Relaxed structures from a DFT study of WHCp2 adsorbed on W(110)

They can include metastable forms and reference structures, such as a clean host or a free molecule. Learned potentials proposed many of the starting structures, and made any amorphous part.

A slab (C10H11W101), relaxed in rev-vdW-DF2 with the first 50 atoms held:
122
Lattice="13.7347 0 0 -4.5782 12.9492 0 0 0 25" pbc="T T F"
W 0 0 6
W 2.747 0 6
W 5.494 0 6
W 8.241 0 6
W 10.988 0 6
W -0.916 2.59 6
W 1.831 2.59 6
W 4.578 2.59 6
W 7.325 2.59 6
W 10.072 2.59 6
W -1.831 5.18 6
W 0.916 5.18 6
W 3.663 5.18 6
W 6.41 5.18 6
W 9.156 5.18 6
W -2.747 7.769 6
W 0 7.769 6
W 2.747 7.769 6
W 5.494 7.769 6
W 8.241 7.769 6
W -3.663 10.359 6
W -0.916 10.359 6
W 1.831 10.359 6
W 4.578 10.359 6
W 7.325 10.359 6
W 0.916 1.295 8.243
W 3.663 1.295 8.243
W 6.41 1.295 8.243
W 9.157 1.295 8.243
W 11.903 1.295 8.243
W 0 3.885 8.243
W 2.747 3.885 8.243
W 5.494 3.885 8.243
W 8.241 3.885 8.243
W 10.988 3.885 8.243
W -0.916 6.475 8.243
W 1.831 6.475 8.243
W 4.578 6.475 8.243
W 7.325 6.475 8.243
W 10.072 6.475 8.243
W -1.831 9.064 8.243
W 0.916 9.064 8.243
W 3.663 9.064 8.243
W 6.409 9.064 8.243
W 9.157 9.064 8.243
W -2.747 11.654 8.243
W 0 11.654 8.243
W 2.747 11.654 8.243
W 5.494 11.654 8.243
W 8.241 11.654 8.243
W -3.649 10.383 10.446
W 0.002 0.009 10.492
W 2.756 0.004 10.489
W 10.998 0.015 10.469
W -0.917 2.601 10.492
W 1.831 2.591 10.495
W 4.578 2.581 10.491
W 7.328 2.583 10.484
W 10.07 2.596 10.482
W 0.905 5.175 10.493
W 3.655 5.174 10.491
W 6.396 5.157 10.453
W 9.151 5.191 10.502
W 11.884 5.196 10.503
W -0.003 7.769 10.481
W 2.736 7.756 10.463
W 5.486 7.753 10.493
W 8.228 7.773 10.486
W 10.979 7.773 10.496
W 4.598 10.345 10.518
W -0.91 10.358 10.484
W 1.848 10.352 10.495
W 7.322 10.37 10.501
W 0.927 12.942 10.492
W 3.677 12.934 10.504
W 9.166 1.323 12.65
W 11.911 1.332 12.639
W 5.488 3.866 12.63
W 8.234 3.869 12.641
W 4.54 6.436 12.631
W 1.809 6.468 12.641
W 0.906 9.044 12.638
W -1.814 9.072 12.637
W 9.188 9.109 12.631
W 0.026 11.649 12.646
W -2.719 11.673 12.627
W 8.276 11.702 12.636
W 0.931 1.312 12.663
W 3.675 1.29 12.668
W 6.423 1.273 12.652
W -0.005 3.893 12.666
W 2.738 3.867 12.666
W 10.961 3.92 12.662
W -0.951 6.487 12.664
W 7.328 6.451 12.667
W 3.635 9.011 12.717
W 2.788 11.62 12.718
W 5.529 11.729 12.736
W 10.015 6.497 12.771
W 6.394 9.03 12.795
H 6.109 11.482 14.528
C 8.346 6.972 14.721
C 6.903 7.389 14.712
C 8.204 9.373 14.729
C 9.149 8.238 14.75
W 4.815 10.215 14.773
C 6.802 8.875 14.948
H 2.077 11.747 15.124
H 6.166 6.764 15.225
H 8.481 10.324 15.198
H 8.627 6.156 15.394
H 10.048 8.294 15.368
H 2.073 9.089 15.662
C 2.854 11.2 15.677
H 6.392 9.153 15.95
C 2.829 9.8 15.986
C 3.973 11.784 16.333
H 4.268 12.828 16.265
C 3.944 9.525 16.828
C 4.655 10.757 17.048
H 4.196 8.554 17.248
H 5.539 10.89 17.666

A slab (C10H11W101), relaxed in rev-vdW-DF2 with the first 50 atoms held:
122
Lattice="13.7347 0 0 -4.5782 12.9492 0 0 0 25" pbc="T T F"
W 0 0 6
W 2.747 0 6
W 5.494 0 6
W 8.241 0 6
W 10.988 0 6
W -0.916 2.59 6
W 1.831 2.59 6
W 4.578 2.59 6
W 7.325 2.59 6
W 10.072 2.59 6
W -1.831 5.18 6
W 0.916 5.18 6
W 3.663 5.18 6
W 6.41 5.18 6
W 9.156 5.18 6
W -2.747 7.769 6
W 0 7.769 6
W 2.747 7.769 6
W 5.494 7.769 6
W 8.241 7.769 6
W -3.663 10.359 6
W -0.916 10.359 6
W 1.831 10.359 6
W 4.578 10.359 6
W 7.325 10.359 6
W 0.916 1.295 8.243
W 3.663 1.295 8.243
W 6.41 1.295 8.243
W 9.157 1.295 8.243
W 11.903 1.295 8.243
W 0 3.885 8.243
W 2.747 3.885 8.243
W 5.494 3.885 8.243
W 8.241 3.885 8.243
W 10.988 3.885 8.243
W -0.916 6.475 8.243
W 1.831 6.475 8.243
W 4.578 6.475 8.243
W 7.325 6.475 8.243
W 10.072 6.475 8.243
W -1.831 9.064 8.243
W 0.916 9.064 8.243
W 3.663 9.064 8.243
W 6.409 9.064 8.243
W 9.157 9.064 8.243
W -2.747 11.654 8.243
W 0 11.654 8.243
W 2.747 11.654 8.243
W 5.494 11.654 8.243
W 8.241 11.654 8.243
W 10.058 10.336 10.447
W 5.504 0.015 10.492
W 8.253 0.014 10.463
W 10.992 0.001 10.481
W -0.894 2.573 10.505
W 1.837 2.58 10.5
W 4.594 2.612 10.45
W 7.334 2.596 10.491
W 10.084 2.594 10.492
W 0.917 5.174 10.482
W 3.659 5.187 10.485
W 6.41 5.189 10.49
W 9.157 5.178 10.495
W 11.905 5.168 10.492
W -0.01 7.755 10.469
W 2.732 7.785 10.505
W 5.482 7.777 10.492
W 8.232 7.765 10.489
W 10.986 7.76 10.492
W -0.915 10.349 10.5
W 1.811 10.373 10.518
W 4.561 10.366 10.495
W 7.319 10.36 10.483
W -4.568 12.947 10.498
W -1.821 12.945 10.486
W 6.447 1.334 12.635
W 9.179 1.302 12.641
W 2.751 3.903 12.639
W 5.501 3.907 12.629
W -0.922 6.436 12.639
W -1.867 9.012 12.631
W 9.131 9.047 12.628
W 6.383 9.07 12.646
W -2.772 11.622 12.637
W 8.224 11.644 12.635
W 5.504 11.674 12.637
W 3.673 1.329 12.654
W 11.942 1.28 12.664
W 0.026 3.848 12.663
W 8.251 3.902 12.666
W 10.993 3.876 12.666
W 1.819 6.448 12.65
W 4.564 6.497 12.652
W 7.313 6.481 12.668
W 10.056 6.457 12.664
W 0.879 8.993 12.74
W 3.62 9.097 12.717
W 2.776 11.709 12.716
W 0.976 1.254 12.783
W 0.012 11.685 12.791
H 0.307 9.247 14.536
C 4.14 0.431 14.723
C 2.719 0.888 14.734
C -1.79 11.432 14.713
C -2.711 12.605 14.732
W 1.596 10.521 14.774
C -0.375 11.894 14.946
H 4.299 8.928 15.133
H 4.903 1.04 15.219
H -2.095 10.503 15.207
H 2.451 1.722 15.388
H -3.596 12.564 15.371
H 4.374 11.597 15.607
C 3.541 9.508 15.68
H 0.021 11.592 15.948
C 3.602 10.914 15.953
H 2.096 7.929 16.326
C 2.417 8.967 16.364
C 2.503 11.237 16.801
C 1.769 10.028 17.061
H 2.279 12.224 17.2
H 0.889 9.93 17.693

A slab (C10H11W101), relaxed in rev-vdW-DF2 with the first 50 atoms held:
122
Lattice="13.7347 0 0 -4.5782 12.9492 0 0 0 25" pbc="T T F"
W 0 0 6
W 2.747 0 6
W 5.494 0 6
W 8.241 0 6
W 10.988 0 6
W -0.916 2.59 6
W 1.831 2.59 6
W 4.578 2.59 6
W 7.325 2.59 6
W 10.072 2.59 6
W -1.831 5.18 6
W 0.916 5.18 6
W 3.663 5.18 6
W 6.41 5.18 6
W 9.156 5.18 6
W -2.747 7.769 6
W 0 7.769 6
W 2.747 7.769 6
W 5.494 7.769 6
W 8.241 7.769 6
W -3.663 10.359 6
W -0.916 10.359 6
W 1.831 10.359 6
W 4.578 10.359 6
W 7.325 10.359 6
W 0.916 1.295 8.243
W 3.663 1.295 8.243
W 6.41 1.295 8.243
W 9.157 1.295 8.243
W 11.903 1.295 8.243
W 0 3.885 8.243
W 2.747 3.885 8.243
W 5.494 3.885 8.243
W 8.241 3.885 8.243
W 10.988 3.885 8.243
W -0.916 6.475 8.243
W 1.831 6.475 8.243
W 4.578 6.475 8.243
W 7.325 6.475 8.243
W 10.072 6.475 8.243
W -1.831 9.064 8.243
W 0.916 9.064 8.243
W 3.663 9.064 8.243
W 6.409 9.064 8.243
W 9.157 9.064 8.243
W -2.747 11.654 8.243
W 0 11.654 8.243
W 2.747 11.654 8.243
W 5.494 11.654 8.243
W 8.241 11.654 8.243
W 2.739 0.003 10.489
W 10.982 0.005 10.489
W 13.729 0.007 10.488
W 1.828 2.592 10.484
W 4.576 2.581 10.488
W 7.315 2.591 10.496
W 10.059 2.596 10.504
W 12.801 2.598 10.499
W -1.826 5.193 10.488
W 0.925 5.174 10.482
W 3.678 5.17 10.494
W 6.424 5.172 10.503
W 9.173 5.174 10.473
W -2.733 7.781 10.47
W 0.011 7.764 10.49
W 2.755 7.762 10.489
W 5.495 7.769 10.48
W 8.252 7.763 10.493
W 1.836 10.348 10.484
W -0.92 10.352 10.491
W 4.582 10.358 10.483
W 7.321 10.362 10.483
W 10.066 10.365 10.488
W 0.901 12.923 10.453
W 3.661 12.946 10.485
W 3.637 1.286 12.643
W 0.021 3.882 12.647
W -0.867 6.482 12.631
W 7.29 6.521 12.648
W -1.822 9.07 12.636
W 6.416 9.081 12.647
W 9.156 9.106 12.64
W 2.748 11.616 12.634
W 0.005 11.652 12.63
W 6.385 1.246 12.665
W 0.906 1.29 12.657
W 9.123 1.287 12.697
W 11.886 1.286 12.656
W 2.759 3.879 12.658
W 8.262 3.888 12.741
W 1.848 6.468 12.655
W 4.588 6.47 12.659
W 10.086 6.498 12.721
W 0.925 9.062 12.658
W 3.67 9.052 12.656
W -2.749 11.66 12.656
W 5.484 11.662 12.656
W 8.235 11.665 12.659
W 5.498 3.885 12.777
W 11.037 3.896 12.771
C 8.567 5.758 14.493
H 5.872 3.842 14.673
W 7.12 2.543 14.778
H 7.633 6.271 14.846
C 10.199 4.062 14.879
C 8.702 4.279 14.899
C 10.843 5.375 14.884
C 9.838 6.428 14.859
H -1.89 5.543 15.282
H 10.623 3.227 15.444
H 1.426 12.653 15.363
H 9.9 7.331 15.466
H 8.627 0.056 15.906
C 6.437 0.56 15.871
H 8.255 4.202 15.914
C 7.823 0.732 16.185
C 5.718 1.666 16.417
H 4.645 1.824 16.352
C 7.952 1.927 16.94
C 6.661 2.516 17.084
H 8.887 2.338 17.313
H 6.426 3.435 17.615

A slab (C10H11W101), relaxed in rev-vdW-DF2 with the first 50 atoms held:
122
Lattice="13.7347 0 0 -4.5782 12.9492 0 0 0 25" pbc="T T F"
W 0 0 6
W 2.747 0 6
W 5.494 0 6
W 8.241 0 6
W 10.988 0 6
W -0.916 2.59 6
W 1.831 2.59 6
W 4.578 2.59 6
W 7.325 2.59 6
W 10.072 2.59 6
W -1.831 5.18 6
W 0.916 5.18 6
W 3.663 5.18 6
W 6.41 5.18 6
W 9.156 5.18 6
W -2.747 7.769 6
W 0 7.769 6
W 2.747 7.769 6
W 5.494 7.769 6
W 8.241 7.769 6
W -3.663 10.359 6
W -0.916 10.359 6
W 1.831 10.359 6
W 4.578 10.359 6
W 7.325 10.359 6
W 0.916 1.295 8.243
W 3.663 1.295 8.243
W 6.41 1.295 8.243
W 9.157 1.295 8.243
W 11.903 1.295 8.243
W 0 3.885 8.243
W 2.747 3.885 8.243
W 5.494 3.885 8.243
W 8.241 3.885 8.243
W 10.988 3.885 8.243
W -0.916 6.475 8.243
W 1.831 6.475 8.243
W 4.578 6.475 8.243
W 7.325 6.475 8.243
W 10.072 6.475 8.243
W -1.831 9.064 8.243
W 0.916 9.064 8.243
W 3.663 9.064 8.243
W 6.409 9.064 8.243
W 9.157 9.064 8.243
W -2.747 11.654 8.243
W 0 11.654 8.243
W 2.747 11.654 8.243
W 5.494 11.654 8.243
W 8.241 11.654 8.243
W 0.006 0.006 10.492
W 8.238 0.002 10.482
W 10.983 0.008 10.485
W 1.822 2.574 10.468
W 4.564 2.581 10.487
W 7.311 2.603 10.497
W 10.065 2.593 10.486
W 12.812 2.594 10.486
W 0.924 5.172 10.493
W 3.669 5.173 10.475
W 6.394 5.188 10.51
W 9.147 5.184 10.489
W 11.9 5.182 10.482
W -2.743 7.766 10.484
W 0.004 7.769 10.483
W 2.763 7.761 10.505
W 5.507 7.767 10.495
W 8.249 7.779 10.486
W -3.653 10.358 10.49
W -0.907 10.353 10.489
W 1.841 10.351 10.492
W 4.582 10.359 10.484
W 7.343 10.383 10.453
W -1.824 12.939 10.49
W 0.923 12.943 10.481
W 3.669 1.247 12.63
W 0.912 1.284 12.635
W 6.418 1.27 12.643
W -0.035 3.876 12.64
W 9.189 9.076 12.645
W 5.492 11.681 12.633
W 8.238 11.655 12.632
W 9.158 1.302 12.656
W 11.899 1.296 12.655
W 2.726 3.861 12.716
W 8.246 3.89 12.657
W 10.978 3.885 12.656
W -0.921 6.466 12.652
W 1.772 6.497 12.661
W 7.358 6.473 12.733
W 10.078 6.477 12.654
W 3.695 9.039 12.724
W -1.816 9.063 12.656
W 0.933 9.059 12.661
W 6.439 9.107 12.66
W -2.742 11.646 12.66
W 0.015 11.639 12.656
W 2.765 11.63 12.658
W 5.502 3.834 12.762
W 4.556 6.477 12.771
C 2.966 5.542 14.492
H 7.043 6.573 14.644
W 5.737 7.807 14.772
C 4.03 3.49 14.885
C 2.723 4.121 14.852
C 5.082 4.501 14.886
C 4.418 5.864 14.918
H 2.189 6.261 14.858
H 4.176 2.478 15.268
H 1.878 3.787 15.453
H 6.001 4.346 15.459
H 5.291 10.795 15.461
H 7.856 9.943 15.609
H 4.344 6.29 15.936
C 5.636 9.873 15.921
C 6.989 9.429 16.013
C 4.806 8.933 16.612
C 6.999 8.21 16.751
H 3.731 9.012 16.75
H 7.877 7.611 16.977
C 5.663 7.913 17.138
H 5.353 7.054 17.729
